Relaxed structures: InAs0.375P0.625/CdSe on GaSb(110)

Each layer is strained to the substrate's lattice, and an alloy is one quasirandom cell.

A superlattice of the two layers (As12Cd32In32P20Se32), relaxed in r2SCAN:
128
Lattice="8.6394 0 0 0 12.218 0 0 0 33.8953" pbc="T T T"
As 2.16 4.686 0.993
P 6.48 4.699 1.024
P 2.16 10.732 1.023
P 6.48 10.733 1.049
In 4.36 6.131 1.149
In 8.599 6.131 1.149
In 0 12.126 1.098
In 4.32 12.126 1.098
As 4.334 1.61 3.101
As 8.625 1.61 3.101
In 2.16 3.126 3.092
In 6.48 3.168 3.059
P 4.333 7.768 3.12
P 8.626 7.768 3.12
In 2.16 9.201 3.069
In 6.48 9.245 3.128
In 4.37 0.047 5.232
In 8.589 0.047 5.232
As 2.16 4.695 5.209
As 6.48 4.697 5.21
In 0 6.246 5.205
In 4.32 6.246 5.205
As 2.16 10.768 5.201
P 6.48 10.762 5.214
P 4.334 1.597 7.279
P 8.625 1.597 7.279
In 2.16 3.037 7.27
In 6.48 3.083 7.309
P 4.334 7.758 7.277
P 8.626 7.758 7.277
In 2.16 9.181 7.304
In 6.48 9.224 7.271
As 2.16 4.702 9.322
P 6.48 4.701 9.313
In 4.368 6.204 9.323
In 8.591 6.204 9.323
P 2.16 10.762 9.32
P 6.48 10.766 9.323
In 0 12.216 9.293
In 4.32 12.216 9.293
As 4.336 1.595 11.392
As 8.623 1.595 11.392
In 2.16 3.112 11.416
In 6.48 3.162 11.358
P 4.335 7.76 11.378
P 8.624 7.76 11.378
In 2.16 9.198 11.357
In 6.48 9.245 11.399
In 4.369 0.046 13.53
In 8.59 0.046 13.53
As 2.16 4.715 13.509
As 6.48 4.715 13.491
In 4.321 6.259 13.47
In 8.638 6.259 13.47
As 2.16 10.774 13.487
P 6.48 10.762 13.493
In 2.16 2.984 15.495
In 6.48 2.998 15.496
In 2.16 9.101 15.51
In 6.48 9.133 15.469
P 4.327 1.591 15.564
P 8.632 1.591 15.564
P 4.328 7.727 15.557
P 8.631 7.727 15.557
Cd 4.323 6.132 17.526
Cd 8.636 6.132 17.526
Cd 0.001 0.031 17.56
Cd 4.319 0.031 17.56
Se 2.16 4.526 17.666
Se 6.48 4.527 17.673
Se 2.16 10.644 17.68
Se 6.48 10.645 17.659
Se 0.001 1.435 19.825
Se 4.318 1.435 19.825
Cd 2.16 2.97 19.833
Cd 6.48 2.965 19.837
Se 0 7.534 19.803
Se 4.319 7.534 19.803
Cd 2.16 9.067 19.834
Cd 6.48 9.066 19.815
Se 2.16 4.506 21.985
Se 6.48 4.502 21.99
Cd 4.321 6.037 21.984
Cd 8.638 6.037 21.984
Se 2.16 10.604 21.987
Se 6.48 10.601 21.973
Cd 4.321 12.136 21.991
Cd 8.638 12.136 21.991
Cd 2.16 2.975 24.146
Cd 6.48 9.088 24.148
Se 4.321 1.443 24.157
Se 8.639 1.443 24.157
Cd 6.48 2.979 24.156
Se 4.321 7.554 24.156
Se 8.639 7.554 24.155
Cd 2.16 9.085 24.156
Se 2.16 4.506 26.307
Se 6.48 4.502 26.324
Cd 4.321 6.037 26.327
Cd 8.638 6.037 26.327
Se 2.16 10.606 26.325
Se 6.48 10.604 26.322
Cd 4.321 12.139 26.325
Cd 8.638 12.139 26.325
Se 0 1.449 28.49
Se 4.32 1.449 28.49
Cd 2.16 2.981 28.467
Cd 6.48 2.981 28.493
Se 0.001 7.548 28.505
Se 4.319 7.548 28.505
Cd 2.16 9.083 28.492
Cd 6.48 9.079 28.491
Se 2.16 4.489 30.638
Cd 4.324 12.133 30.645
Cd 8.635 12.133 30.645
Se 6.48 4.483 30.67
Cd 4.322 6.018 30.67
Cd 8.637 6.018 30.67
Se 2.16 10.605 30.655
Se 6.48 10.599 30.655
Se 4.338 1.458 32.822
Se 8.621 1.458 32.822
Se 4.328 7.601 32.82
Se 8.631 7.601 32.82
Cd 2.16 3.033 32.866
Cd 6.48 3.1 32.949
Cd 2.16 9.19 32.913
Cd 6.48 9.205 32.926
